Relaxed point defects in HoCrO3 (Pnma)

Each is one defect in a periodic cell, named by the atoms that it adds and removes. Nearby atoms may have rearranged, and its site needn't be the most stable one. Unless it was free, the lattice is the bulk crystal's, which may come from another functional.

One O vacancy (Cr16Ho16O47), relaxed in r2SCANh:
79
Lattice="0 0 -10.3974 5.5057 -7.493 15.596 -5.5057 -7.493 -15.596" pbc="T T T"
O -4.425 -7.84 -22.397
O -3.836 -7.072 -19.791
Cr -2.754 -7.497 -18.188
O -2.96 -5.62 -17.627
O -4.421 -7.914 -17.195
Ho -3.132 -9.369 -15.678
Ho -2.362 -5.62 -15.498
O -3.855 -7.046 -14.589
O -2.541 -9.384 -13.567
Cr -2.748 -11.233 -12.995
Cr -2.756 -7.42 -12.988
Cr -2.756 -3.82 -12.988
O -1.66 -10.795 -11.399
O -1.682 -7.836 -11.377
O -1.682 -3.404 -11.377
O -0.224 -13.113 -10.972
Ho -3.129 -9.339 -10.504
Cr -0.003 -11.24 -10.402
Ho -2.341 -5.62 -10.255
O 0.201 -9.367 -9.822
O 0.201 -1.873 -9.822
O -1.098 -11.661 -8.804
O -1.091 -7.06 -8.796
O -1.091 -4.18 -8.796
O -2.539 -9.366 -8.371
Ho 0.352 -13.113 -7.923
Ho 0.395 -5.62 -7.899
Ho -0.376 -9.388 -7.688
Ho -0.376 -1.852 -7.688
O 1.081 -10.892 -6.801
O 1.092 -7.932 -6.794
O 1.092 -3.307 -6.794
O -1.667 -10.827 -6.197
O -1.664 -7.914 -6.196
O -1.664 -3.326 -6.196
O -0.193 -13.113 -5.774
O -0.19 -5.62 -5.776
Cr -0.001 -14.976 -5.194
Cr -0.001 -11.25 -5.194
Cr 0.006 -7.494 -5.2
Cr 0.006 -3.746 -5.2
O 0.212 -9.372 -4.636
O 0.212 -1.867 -4.636
O 1.67 -11.661 -4.195
O 1.663 -7.077 -4.195
O 1.663 -4.162 -4.195
O -1.086 -11.663 -3.599
O -1.08 -7.066 -3.604
O -1.08 -4.173 -3.604
Ho 0.38 -13.113 -2.694
Ho 0.384 -5.62 -2.696
Cr 2.752 -11.236 -2.592
Cr 2.747 -7.495 -2.598
Cr 2.747 -3.744 -2.598
Ho -0.392 -9.353 -2.509
Ho -0.392 -1.887 -2.509
O 2.552 -5.62 -2.03
O 1.085 -10.818 -1.599
O 1.083 -7.907 -1.595
O 1.083 -3.332 -1.595
O -0.197 -5.62 -0.561
Ho 2.374 -9.364 -0.082
Cr 0.003 -7.49 0.006
Cr 0.003 -3.749 0.006
Ho 3.136 -5.62 0.103
O 1.65 -11.687 1.007
O 1.666 -7.075 1.004
O 1.666 -4.164 1.004
O 2.965 -9.349 2.029
Cr 2.758 -7.5 2.601
O 2.55 -5.62 3.173
O 3.846 -7.937 4.197
Ho 2.377 -9.394 5.092
Cr 5.503 -7.493 5.194
Ho 3.12 -5.62 5.298
O 4.407 -7.071 6.792
O 2.966 -9.367 7.225
O 3.839 -7.906 9.399
O 4.42 -7.069 11.997
